Relaxed surfaces of CCr2Si6Th4Ni2Se2 (I4/mmm)

Miller indices refer to the conventional cell with roughly a = 4.0 Å, c = 38.1 Å. A slab's termination, or an adsorbate's site, needn't be the most stable one. Unless it was free, the lattice is the bulk crystal's, which may come from another functional.

A (001) slab (1 C, 2 Cr, 2 Ni, 2 Se, 6 Si and 4 Th atoms, net moment 3.1 μB), relaxed in r2SCAN:
17
Lattice="4.0115 0 0 0 4.0115 0 0 0 32.6192" pbc="T T F"
Se 0 0 7.733
Th 2.006 2.006 8.883
Si 2.006 0 11.161
Si 0 2.006 11.161
Ni 2.006 2.006 12.317
Th 0 0 13.662
Si 2.006 2.006 14.727
C 0 0 16.31
Cr 2.006 0 16.31
Cr 0 2.006 16.31
Si 2.006 2.006 17.892
Th 0 0 18.957
Ni 2.006 2.006 20.302
Si 2.006 0 21.458
Si 0 2.006 21.458
Th 2.006 2.006 23.737
Se 0 0 24.886
